Relaxed structures: amorphous SiO2/HfO2 with an oxide layer of 75% Te and 25% B

Each slab has the added oxide between SiO2 below and HfO2 above. Learned potentials melted, quenched and relaxed it. DFT then relaxed only its middle, for up to 12 steps.

A slab (B2Hf24O111Si24Te6), relaxed in r2SCAN:
167
Lattice="10.5 0 0 0 10.5 0 0 0 30" pbc="T T F"
O 2.688 8.373 5.383
O 5.634 8.903 5.423
O 8.114 7.74 5.48
O 8.917 5.226 5.715
O 0.233 7.231 5.704
O 9.83 2.774 5.927
O 7.098 3.295 6.131
O 2.514 5.866 6.053
Si 9.237 6.753 6.143
Si 4.132 8.754 6.085
O 1.936 1.716 6.203
Si 1.753 7.309 6.23
Si 7.04 8.724 6.227
O 4.581 2.198 6.392
Si 8.638 3.799 6.428
O 4.945 4.82 6.373
O 7.721 10.191 6.446
O 3.812 10.216 6.692
O 10.269 0.332 6.799
Si 0.407 1.832 6.755
Si 5.612 3.394 6.797
Si 3.354 1.25 6.904
Si 3.883 5.871 6.948
O 4.424 7.41 6.973
Si 8.854 0.055 7.558
O 6.888 8.104 7.748
O 9.16 6.843 7.766
O 1.863 7.658 7.85
O 8.757 3.938 8.055
O 0.353 2.418 8.293
O 8.46 1.379 8.408
O 5.71 3.415 8.401
O 3.043 1.366 8.472
O 3.432 5.638 8.503
Si 8.254 7.881 8.62
O 9.001 9.326 8.603
Si 9.342 2.672 8.886
Si 2.546 6.866 9.128
Si 5.569 2.946 9.918
O 1.405 6.071 9.939
Si 3.105 1.506 10.067
O 7.858 7.34 10.074
O 3.264 7.883 10.175
O 6.297 1.503 10.291
O 4.018 2.81 10.364
O 9.354 3.034 10.463
O 3.987 0.24 10.677
O 1.671 1.603 10.8
O 6.261 4.034 10.857
O 6.5 9.401 10.883
O 1.565 9.613 11.22
Si 7.32 8.032 11.445
Si 1.544 5.732 11.524
Si 2.569 8.446 11.567
Te 5.635 0.355 11.677
O 9.899 0.328 11.82
Si 1.004 0.511 11.824
Si 9.546 3.824 11.887
O 0.198 4.958 11.865
O 2.856 4.9 11.96
Te 4.617 5.907 12.113
O 1.706 7.22 12.205
O 8.634 8.491 12.247
O 8.205 4.679 12.292
O 6.332 7.159 12.33
Si 6.784 3.929 12.42
O 3.779 8.859 12.61
Si 9.155 9.86 12.935
O 6.884 2.497 13.095
O 9.833 2.883 13.173
O 5.574 4.703 13.198
O 1.558 0.798 13.317
O 7.885 0.135 13.526
O 3.936 6.582 13.731
O 10.296 9.414 14.024
Si 3.867 8.157 14.134
Hf 7.975 1.825 14.752
Te 10.393 4.213 14.849
O 2.537 8.768 14.837
O 5.248 8.498 14.93
O 1.25 2.907 15.024
Te 0.826 0.222 15.054
O 9.701 1.045 15.439
O 8.722 3.623 15.461
Te 6.58 7.176 15.552
B 2.14 8.039 16.008
O 3.32 3.974 16.079
O 5.506 5.8 16.114
O 2.971 6.988 16.146
O 6.703 1.409 16.153
Si 1.929 3.348 16.635
O 0.648 4.543 16.715
O 1.087 8.478 16.704
O 1.637 1.851 17.204
O 6.855 7.999 17.173
Hf 3.781 5.536 17.252
Te 6.275 1.586 18.025
O 7.782 2.697 18.291
O 2.428 3.979 18.316
O 4.551 10.161 18.333
O 2.086 6.604 18.542
O 9.884 6.759 18.524
O 9.896 10.183 18.482
O 7.129 10.4 18.483
O 4.711 6.888 18.603
O 5.118 4.16 18.763
Hf 0.629 8.496 18.785
Hf 5.699 8.674 18.792
O 1.901 10.155 18.795
Hf 0.63 1.287 18.868
O 10.334 3.189 18.867
Hf 0.581 5.078 18.915
B 5.556 4.889 19.829
Hf 3.421 10.486 20.027
O 4.401 1.73 20.082
Hf 8.642 3.073 20.092
Hf 3.356 3.388 20.095
Hf 8.565 6.814 20.111
Hf 8.477 10.281 20.06
Hf 3.272 6.933 20.165
O 9.479 5.03 20.338
O 6.848 5.138 20.266
O 7.093 8.419 20.315
O 9.621 8.509 20.343
O 9.702 1.356 20.417
O 1.909 1.697 20.433
O 4.373 8.67 20.408
O 1.756 8.307 20.523
O 7.198 1.526 20.565
O 1.819 5.013 20.571
O 4.469 5.154 20.665
O 2.963 3.293 22.181
O 8.214 3.285 22.183
O 2.969 6.785 22.181
O 8.218 6.787 22.18
O 2.968 10.283 22.184
O 8.217 10.284 22.183
O 0.438 3.286 22.378
O 5.689 3.286 22.377
O 0.444 6.788 22.372
O 5.693 6.787 22.38
O 0.442 10.287 22.378
O 5.692 10.285 22.375
Hf 1.554 1.537 22.667
Hf 6.806 1.536 22.667
Hf 1.557 5.037 22.665
Hf 6.805 5.036 22.666
Hf 1.561 8.537 22.667
Hf 6.81 8.536 22.668
Hf 4.218 3.286 23.764
Hf 9.469 3.285 23.767
Hf 4.223 6.786 23.767
Hf 9.475 6.786 23.762
Hf 4.225 10.284 23.765
Hf 9.473 10.284 23.766
O 2.928 1.542 24.136
O 8.177 1.537 24.14
O 2.925 5.039 24.141
O 8.178 5.039 24.137
O 2.934 8.535 24.141
O 8.184 8.537 24.14
O 0.118 1.535 24.194
O 5.368 1.534 24.19
O 0.119 5.037 24.188
O 5.367 5.035 24.191
O 0.125 8.535 24.19
O 5.375 8.537 24.192

A slab (B2Hf24O111Si24Te6), relaxed in r2SCAN:
167
Lattice="10.5 0 0 0 10.5 0 0 0 30" pbc="T T F"
O 8.064 9.692 5.318
O 6.904 7.275 5.559
O 8.141 2.042 5.759
O 1.685 6.778 5.829
O 9.667 7.594 5.834
O 1.143 9.414 5.823
O 4.306 6.373 5.956
Si 8.178 8.204 6.023
O 1.596 1.596 6.137
O 2.412 4.269 6.197
Si 8.206 0.493 6.313
Si 0.683 7.931 6.357
O 10.346 3.455 6.512
Si 2.838 5.842 6.483
Si 5.647 7.048 6.612
Si 0.858 0.258 6.705
O 9.749 0.4 6.827
Si 1.409 3.101 6.77
Si 8.802 3.103 6.836
O 8.108 4.556 7.011
O 5.395 8.51 7.341
O 6.993 0.261 7.408
O 7.948 8.412 7.644
O 6.148 6.028 7.76
O 0.767 7.976 7.987
O 2.857 6.079 8.077
Si 6.639 9.309 8.076
O 8.52 2.298 8.232
O 1.36 10.481 8.228
Si 7.375 5.182 8.328
O 1.627 2.932 8.357
Si 0.899 9.18 9.078
O 8.392 6.088 9.183
O 6.852 3.969 9.262
Si 7.375 2.467 9.536
Si 2.736 6.916 9.515
O 2.359 8.511 9.635
O 6.589 9.488 9.633
O 5.922 1.748 9.923
Si 1.865 2.741 9.944
O 1.448 6.259 10.249
O 10.364 9.636 10.202
O 3.454 2.763 10.274
O 4.175 6.672 10.303
O 1.296 1.337 10.451
O 0.963 3.81 10.776
Si 8.267 6.39 10.766
O 8.215 2.217 10.916
Si 4.666 1.925 11.004
O 8.326 7.987 11.059
Si 7.106 9.065 11.09
O 6.727 5.956 11.212
Si 0.553 0.196 11.27
Si 0.666 5.312 11.272
O 4.102 0.441 11.436
O 9.56 5.646 11.412
Si 5.325 6.796 11.449
O 5.824 8.321 11.701
O 7.497 10.355 11.937
O 1.657 9.811 12.022
O 9.947 0.821 12.218
Si 8.379 1.205 12.196
O 5.125 2.739 12.341
Si 3.124 10.279 12.574
O 1.277 5.556 12.735
O 4.703 6.43 12.902
O 3.719 8.911 13.195
O 2.788 0.861 13.696
O 8.007 1.707 13.685
O 3.199 4.184 13.841
Si 4.101 7.561 13.966
Si 2.143 5.395 14.079
Te 4.992 3.591 14.163
O 9.239 9.816 14.371
O 2.767 6.819 14.513
O 9.166 7.044 14.858
Te 7.153 7.454 14.851
Te 10.485 8.423 14.906
O 5.136 7.839 15.149
O 4.529 2.156 15.174
Te 10.32 3.592 15.198
Te 7.812 0.31 15.268
O 1.11 5.053 15.264
Hf 2.665 1.149 15.632
O 1.137 2.433 15.839
O 1.464 9.934 15.83
O 6.855 5.876 15.863
O 7.486 8.788 16.119
O 4.778 4.71 16.294
O 8.953 1.108 16.431
O 9.445 4.301 16.61
B 5.799 5.504 16.695
O 10.447 8.471 16.811
O 3.761 0.28 16.945
B 1.132 9.489 17.157
O 5.79 5.82 18.04
O 2.064 8.791 18.012
O 0.598 10.463 18.067
O 3.034 2.724 18.228
O 8.306 6.209 18.335
O 5.573 2.737 18.372
O 8.249 2.798 18.425
O 0.255 2.768 18.482
O 0.321 6.17 18.466
O 3.246 6.238 18.523
O 8.568 9.691 18.52
Hf 4.401 1.09 18.625
Hf 9.409 1.124 18.602
Hf 4.218 4.344 18.59
O 5.584 9.869 18.573
Hf 9.485 4.461 18.705
Hf 9.413 7.807 18.671
Te 4.068 8.014 18.651
Hf 1.658 2.663 19.847
O 2.805 0.809 19.894
Hf 6.892 2.754 19.932
Hf 1.646 6.161 19.917
Hf 6.888 6.16 19.858
Hf 1.505 9.775 19.863
Hf 7.012 9.769 19.925
O 2.744 4.41 20.059
O 5.382 7.703 20.137
O 8.033 1.02 20.151
O 8.029 4.512 20.22
O 7.955 7.902 20.164
O 2.883 8.152 20.182
O 0.219 0.94 20.348
O 5.436 4.51 20.287
O 0.219 8.064 20.253
O 5.521 1.084 20.419
O 0.267 4.497 20.377
O 1.353 2.734 22.005
O 6.609 2.731 22.014
O 1.358 6.23 22.005
O 6.609 6.224 22.01
O 1.353 9.727 22.005
O 6.603 9.733 22.012
O 4.079 2.73 22.199
O 9.329 2.734 22.209
O 4.081 6.23 22.207
O 9.33 6.234 22.202
O 4.077 9.733 22.207
O 9.323 9.73 22.197
Hf 5.194 0.982 22.496
Hf 10.439 0.98 22.485
Hf 5.196 4.479 22.493
Hf 10.444 4.484 22.491
Hf 5.192 7.981 22.493
Hf 10.443 7.984 22.487
Hf 2.606 2.729 23.589
Hf 7.857 2.731 23.6
Hf 2.606 6.229 23.593
Hf 7.859 6.23 23.595
Hf 2.603 9.73 23.592
Hf 7.857 9.729 23.594
O 1.306 0.98 23.958
O 3.748 0.985 24.017
O 6.56 0.984 23.973
O 9.002 0.976 24.013
O 1.308 4.485 23.968
O 3.75 4.476 24.012
O 6.56 4.48 23.971
O 9.004 4.485 24.018
O 1.31 7.982 23.962
O 3.751 7.979 24.018
O 6.562 7.98 23.963
O 9.004 7.983 24.015

A slab (B2Hf24O111Si24Te6), relaxed in r2SCAN:
167
Lattice="10.5 0 0 0 10.5 0 0 0 30" pbc="T T F"
O 3.106 8.949 5.338
O 0.48 10.253 5.367
O 5.95 8.423 5.489
O 4.925 0.256 5.818
O 8.492 9.428 5.926
Si 4.584 9.181 6.016
O 8.967 1.576 6.067
Si 1.683 9.349 6.061
Si 9.61 0.079 6.245
O 7.892 6.78 6.164
Si 7.364 8.308 6.333
O 0.907 7.991 6.454
O 6.48 2.259 6.581
O 8.209 4.13 6.757
O 10.202 5.732 6.877
Si 5.309 1.259 7.022
Si 8.014 2.541 6.989
Si 8.597 5.654 7.108
O 3.987 2.076 7.391
O 2.145 10.183 7.373
Si 0.682 6.831 7.532
O 4.511 8.769 7.61
O 10.131 0.107 7.803
O 2.105 6.207 7.904
O 7.072 8.589 7.916
O 5.833 0.377 8.285
Si 1.116 0.447 8.366
O 1.533 2.036 8.351
O 8.243 2.182 8.561
Si 3.064 2.583 8.589
Si 5.747 9.278 8.555
O 3.358 4.165 8.657
O 8.265 6.064 8.658
O 0.012 7.313 8.937
Si 2.675 5.5 9.224
O 4.018 6.349 9.661
Si 9.159 6.946 9.746
O 1.221 10.377 9.876
O 3.657 1.933 9.958
O 5.66 8.659 10.031
Si 8.163 2.278 10.192
O 8.304 8.277 10.17
O 7.581 3.781 10.55
O 1.812 5.623 10.587
O 9.641 2.059 10.819
O 7.281 1.093 10.933
O 5.163 4.705 10.901
B 4.451 5.866 10.852
Si 6.901 8.114 10.944
O 2.256 8.279 11.071
O 9.509 6.285 11.151
Si 1.741 9.793 11.291
O 1.623 2.552 11.435
Si 6.694 4.842 11.366
O 6.774 6.515 11.366
Si 3.071 1.824 11.454
Si 2.304 6.793 11.681
O 2.96 0.245 11.822
Si 0.09 2.681 11.983
O 3.888 6.391 12.008
O 6.795 9.141 12.178
Si 7.273 0.199 12.31
O 10.174 4.172 12.251
O 3.983 2.635 12.541
O 0.642 9.817 12.45
O 6.795 4.351 12.928
O 8.731 0.079 12.974
O 1.478 6.617 13.029
Hf 10.058 5.988 13.063
O 6.217 0.899 13.334
O 9.491 7.963 13.376
Si 9.887 9.51 13.435
O 0.108 1.989 13.466
Te 3.133 4.036 13.617
Te 6.679 5.326 14.535
O 8.523 5.683 14.469
O 2.322 2.622 14.652
O 0.654 4.525 14.704
O 4.598 4.473 14.67
Si 0.423 2.919 14.82
Si 5.902 0.615 14.901
O 5.405 9.463 14.951
O 10.181 9.892 15.02
O 9.122 2.848 15.3
O 4.639 1.412 15.479
Te 3.86 8.648 15.601
O 7.301 0.61 15.711
O 7.095 4.01 15.883
B 8.511 3.825 16.029
O 0.659 1.849 16.113
Hf 9.237 0.815 16.18
O 2.726 10.012 16.214
Hf 2.846 1.681 16.421
Te 10.358 8.068 16.909
O 9.136 4.457 17.047
O 2.991 3.419 17.305
O 4.428 8.494 17.381
O 9.304 9.492 17.425
O 8.621 1.395 18.015
O 1.392 8.299 18.048
O 4.38 0.884 18.199
O 1.775 0.763 18.293
O 9.525 6.946 18.303
O 4.717 5.934 18.511
Te 6.717 9.535 18.534
Hf 3.132 9.787 18.569
O 1.41 5.495 18.667
Hf 3.229 4.53 18.845
Hf 9.999 4.743 18.776
Te 6.606 4.867 18.801
O 6.867 7.642 18.919
O 5.309 3.555 19.186
O 0.028 3.012 19.49
O 8.088 3.835 19.574
O 5.204 9.352 19.698
Hf 8.583 1.757 19.886
O 8.041 9.644 19.86
Hf 1.386 1.649 20.031
Hf 4.726 1.731 19.978
Hf 1.383 7.132 20.017
Hf 4.816 7.262 20.043
O 3.031 8.285 19.969
O 2.996 3 20.113
Hf 8.771 7.713 20.17
O 6.635 1.198 20.332
O 10.47 8.481 20.421
O 3.129 0.448 20.519
O 6.479 5.807 20.499
O 10.023 5.886 20.533
O 10.176 0.712 20.593
O 3.18 5.894 20.581
O 1.399 1.805 22.187
O 4.901 1.805 22.191
O 8.401 1.806 22.191
O 1.402 7.057 22.196
O 4.901 7.053 22.194
O 8.404 7.057 22.193
O 1.404 4.529 22.386
O 4.903 4.526 22.387
O 8.404 4.53 22.391
O 1.404 9.778 22.389
O 4.904 9.776 22.385
O 8.402 9.778 22.387
Hf 3.155 0.391 22.671
Hf 6.654 0.392 22.674
Hf 10.152 0.393 22.672
Hf 3.154 5.643 22.676
Hf 6.653 5.642 22.675
Hf 10.153 5.645 22.678
Hf 1.403 3.054 23.773
Hf 4.902 3.054 23.777
Hf 8.403 3.054 23.776
Hf 1.402 8.307 23.781
Hf 4.903 8.305 23.777
Hf 8.402 8.306 23.778
O 3.152 1.759 24.142
O 6.654 1.758 24.148
O 10.152 1.759 24.144
O 3.154 7.01 24.149
O 6.653 7.01 24.147
O 3.153 4.2 24.201
O 6.652 4.2 24.203
O 10.156 4.2 24.201
O 10.152 7.011 24.152
O 3.154 9.452 24.201
O 6.651 9.451 24.202
O 10.152 9.453 24.2

A slab (B2Hf24O111Si24Te6), relaxed in r2SCAN:
167
Lattice="10.5 0 0 0 10.5 0 0 0 30" pbc="T T F"
O 5.563 3.87 5.429
O 8.309 4.967 5.443
O 2.836 3.386 5.663
O 0.028 6.51 5.703
O 0.514 9.245 5.819
O 0.252 3.848 5.926
O 1.137 1.319 6.121
Si 7.028 4.199 6.131
Si 9.777 5.136 6.165
O 6.629 0.207 6.323
O 9.182 0.542 6.342
O 7.637 2.713 6.339
Si 4.324 3.213 6.305
O 4.456 1.588 6.434
Si 1.472 2.885 6.4
Si 0.607 7.782 6.533
O 4.326 9.26 6.482
Si 0.201 0.11 6.654
Si 7.81 1.194 6.839
Si 5.103 0.162 6.875
O 2.194 7.564 6.851
O 6.644 5.121 7.426
Si 3.623 8.075 7.422
O 4.559 6.758 7.635
O 4.365 4.037 7.728
O 9.522 5.233 7.752
O 10.154 7.907 7.856
O 1.792 2.909 7.991
Si 5.218 5.362 8.194
O 0.399 10.289 8.275
O 7.838 1.337 8.441
O 5.194 0.178 8.483
O 3.38 8.829 8.847
Si 10.381 8.952 9.088
Si 9.476 4.441 9.243
Si 1.845 3.438 9.497
O 8.093 3.607 9.502
O 8.79 9.054 9.543
Si 4.621 9.677 9.588
O 0.209 3.443 9.697
Si 7.371 2.155 9.785
O 5.394 5.483 9.77
O 2.349 4.953 9.948
O 5.978 8.874 9.991
O 5.744 2.271 10.104
O 2.928 2.471 10.246
O 0.809 8.756 10.345
O 9.605 5.58 10.389
Si 7.528 8.583 10.447
O 7.475 6.972 10.595
O 4.13 0.175 10.759
Si 4.321 1.812 10.838
Si 6.255 6 11.029
O 7.996 1.4 11.087
Si 2.364 5.54 11.481
O 2.294 7.159 11.628
O 6.785 4.674 11.797
Si 1.004 8.128 11.809
Si 10.03 5.655 11.946
O 7.832 9.325 11.853
O 5.352 6.851 12.074
O 0.989 4.96 12.158
Si 8.176 0.346 12.302
O 10.222 7.241 12.259
O 4.343 2.186 12.423
O 3.617 5.053 12.357
O 9.678 0.448 12.882
O 1.2 9.246 12.924
O 1.75 1.228 12.979
O 9.038 5.027 13.04
Si 7.476 4.649 13.28
Si 0.647 0.176 13.536
O 7.045 0.591 13.456
Te 2.807 2.709 13.598
Te 4.763 6.006 13.746
O 7.292 3.265 14.025
O 6.715 5.874 14.092
B 6.497 10.3 14.427
O 4.681 4.255 14.488
O 6.444 8.94 14.592
O 0.671 3.122 14.809
O 3.692 1.904 14.997
O 0.67 0.031 15.123
Hf 5.745 2.569 15.104
B 0.114 4.111 15.322
Te 8.404 8.112 15.27
O 5.819 0.47 15.428
Te 2.585 8.285 15.538
O 8.601 9.916 15.716
O 1.909 6.577 15.775
O 10.055 5.05 15.974
O 10.066 7.971 16.314
O 4.154 7.954 16.561
O 6.402 2.848 16.831
O 7.272 7.773 16.79
Hf 5.753 9.362 16.774
Hf 10.403 10.039 16.967
O 1.837 9.007 17.09
Hf 0.508 6.373 17.4
O 9.274 1.186 17.813
O 4.393 10.122 18.023
Te 10.319 2.794 18.093
O 1.307 0.664 18.161
O 6.894 10.077 18.184
O 1.245 4.711 18.288
O 5.606 4.968 18.494
O 8.773 3.773 18.616
O 9.309 6.596 18.568
O 9.373 9.298 18.63
Hf 6.436 3.189 18.799
O 1.736 7.176 18.793
O 5.531 7.882 18.827
Hf 3.494 8.395 18.812
Hf 7.722 8.144 18.857
O 4.915 2.022 19.281
Hf 5.575 0.278 19.731
Hf 8.891 0.395 19.896
O 7.33 1.587 19.875
O 0.011 2.122 19.929
Te 1.766 0.886 20.012
Hf 2.126 5.519 20.05
Hf 8.855 5.321 20.067
Hf 5.456 6.029 20.088
O 7.402 6.806 20.286
O 3.663 6.993 20.262
O 3.615 9.785 20.37
O 7.112 4.326 20.533
O 3.734 4.485 20.519
O 7.398 9.544 20.503
O 0.421 10.113 20.492
O 0.237 4.802 20.609
O 1.985 0.41 22.155
O 5.49 0.408 22.154
O 8.989 0.412 22.155
O 1.994 5.66 22.168
O 5.493 5.66 22.168
O 8.996 5.665 22.174
O 1.989 3.134 22.359
O 5.492 3.133 22.357
O 8.992 3.137 22.363
O 1.994 8.381 22.352
O 5.492 8.379 22.352
O 8.993 8.383 22.36
Hf 3.742 4.248 22.648
Hf 0.244 9.499 22.636
Hf 3.743 9.497 22.634
Hf 7.241 9.496 22.638
Hf 0.242 4.251 22.656
Hf 7.242 4.251 22.653
Hf 1.988 1.659 23.743
Hf 5.49 1.659 23.741
Hf 8.989 1.659 23.744
Hf 1.995 6.914 23.75
Hf 5.493 6.912 23.751
Hf 8.995 6.915 23.756
O 0.237 0.364 24.111
O 3.74 0.365 24.106
O 7.238 0.364 24.111
O 0.25 5.618 24.131
O 3.745 5.617 24.123
O 7.243 5.617 24.128
O 0.239 2.805 24.177
O 3.74 2.806 24.172
O 7.238 2.806 24.176
O 0.247 8.062 24.17
O 3.743 8.062 24.171
O 7.241 8.06 24.172

A slab (B2Hf24O111Si24Te6), relaxed in r2SCAN:
167
Lattice="10.5 0 0 0 10.5 0 0 0 30" pbc="T T F"
O 8.124 0.929 5.412
O 9.106 3.44 5.612
O 7.974 6.078 5.555
O 7.489 8.835 5.629
O 5.513 0.102 5.725
O 0.269 1.223 5.684
Si 9.298 1.867 6.05
Si 7.098 10.354 6.073
O 2.879 0.58 6.224
O 4.642 2.486 6.316
Si 8.251 4.642 6.334
O 5.643 7.14 6.349
Si 7.268 7.373 6.309
O 6.774 4.021 6.534
O 1.047 9.253 6.488
Si 1.318 0.357 6.604
Si 4.408 0.924 6.608
O 4.247 4.987 6.571
O 2.831 7.26 6.668
Si 5.257 3.793 7.003
Si 4.265 6.544 6.991
Si 1.547 7.996 7.394
O 7.22 0.104 7.685
O 9.171 1.807 7.67
O 9.016 5.047 7.723
O 0.276 7.023 7.677
O 8.074 7.434 7.742
O 1.049 0.831 8.141
O 4.71 0.629 8.198
Si 9.333 6.546 8.297
O 5.75 8.758 8.502
O 5.366 3.629 8.615
O 4.401 6.579 8.613
Si 6.03 10.327 8.739
Si 10.263 1.562 8.822
O 2.059 8.61 8.802
O 2.837 3.448 9.175
O 0.235 3.013 9.318
Si 5.1 7.653 9.544
Si 4.327 3.587 9.837
O 9.228 6.685 9.899
O 9.957 0.62 10.093
O 6.577 0.139 10.22
Si 1.503 3.486 10.174
Si 2.73 9.173 10.162
O 3.536 0.085 10.304
O 6.181 6.864 10.41
O 3.943 8.176 10.56
O 1.096 4.943 10.772
O 4.511 4.881 10.771
O 4.544 2.362 10.871
O 1.484 9.376 11.136
O 9.544 8.959 11.234
O 7.117 4.582 11.328
Si 9.159 7.419 11.335
Si 0.077 10.174 11.266
Si 5.852 5.588 11.366
Si 4.067 0.982 11.536
O 1.658 2.57 11.513
Si 6.921 0.563 11.75
O 7.708 1.971 11.773
O 9.516 4.036 12.221
Si 0.247 5.107 12.151
O 7.784 7.423 12.196
O 10.217 6.627 12.261
O 5.417 0.617 12.431
O 0.302 0.596 12.589
O 2.994 0.847 12.721
O 7.714 9.998 12.656
Si 1.558 1.623 12.869
Te 7.804 3.551 12.896
O 5.546 5.985 12.892
O 3.236 6.053 13.315
Si 7.292 8.525 13.292
O 1.167 4.951 13.453
O 5.772 8.731 13.729
B 4.526 5.953 13.801
B 2.061 5.85 13.967
O 1.56 2.257 14.325
O 9.031 2.514 14.262
O 8.187 8.202 14.627
O 7.564 5.316 14.938
Hf 5.326 10.385 14.861
O 4.754 5.713 15.098
O 1.697 6.483 15.131
O 6.994 0.883 15.186
O 4.002 1.316 15.339
Te 9.006 6.61 15.368
Te 8.794 1.297 15.641
Te 3.16 2.946 15.594
O 5.121 9.4 16.416
Hf 6.181 5.269 16.559
O 9.915 7.974 16.617
Te 2.634 6.17 16.81
O 4.808 3.585 16.865
O 8.472 2.446 17.045
O 2.023 2.59 17.038
O 7.955 6.552 16.984
O 2.895 7.986 17.148
O 5.332 6.677 17.581
O 1.204 6.362 18.012
Te 8.841 8.094 18.186
Hf 4.826 8.534 18.174
O 6.83 4.294 18.31
O 3.17 4.521 18.814
O 6.444 9.501 18.827
O 3.174 9.716 18.814
O 10.322 3.835 18.874
O 10.468 9.143 18.881
Hf 1.722 3.027 19.016
Hf 5.056 3.434 19.035
Hf 8.313 3.09 19.086
Hf 1.812 8.124 19.141
O 9.279 6.7 19.351
O 3.623 2.037 19.462
O 6.455 2.071 19.65
O 3.723 7.338 19.65
O 8.822 1.222 19.69
O 1.215 1.362 20.009
Hf 6.85 0.167 20.337
Hf 10.221 0.007 20.424
Hf 3.16 0.345 20.421
Hf 10.295 5.325 20.368
Hf 3.194 5.637 20.51
O 1.37 6.728 20.56
O 8.655 4.145 20.812
O 1.559 4.181 20.838
O 4.841 4.392 20.796
O 1.576 9.465 20.88
O 8.476 9.512 20.913
O 4.966 10.018 20.911
O 3.243 0.23 22.537
O 6.743 0.23 22.539
O 10.243 0.223 22.54
O 3.244 5.481 22.541
O 6.743 5.482 22.544
O 10.247 5.473 22.544
O 10.245 2.947 22.734
O 3.244 2.955 22.737
O 6.747 2.956 22.732
O 3.245 8.204 22.739
O 6.743 8.204 22.737
O 10.244 8.197 22.725
Hf 1.494 4.069 23.027
Hf 4.995 4.073 23.022
Hf 8.498 4.071 23.026
Hf 1.493 9.317 23.018
Hf 4.993 9.321 23.024
Hf 8.495 9.319 23.02
Hf 3.243 1.482 24.123
Hf 6.744 1.486 24.121
Hf 10.243 1.479 24.125
Hf 3.243 6.732 24.128
Hf 6.743 6.736 24.128
Hf 10.244 6.734 24.123
O 1.492 0.187 24.49
O 4.991 0.192 24.494
O 8.493 0.19 24.492
O 4.996 2.633 24.547
O 1.497 5.44 24.498
O 4.992 5.442 24.496
O 8.494 5.442 24.497
O 1.489 7.882 24.549
O 8.498 7.884 24.548
O 1.492 2.629 24.555
O 8.494 2.632 24.552
O 4.994 7.884 24.556
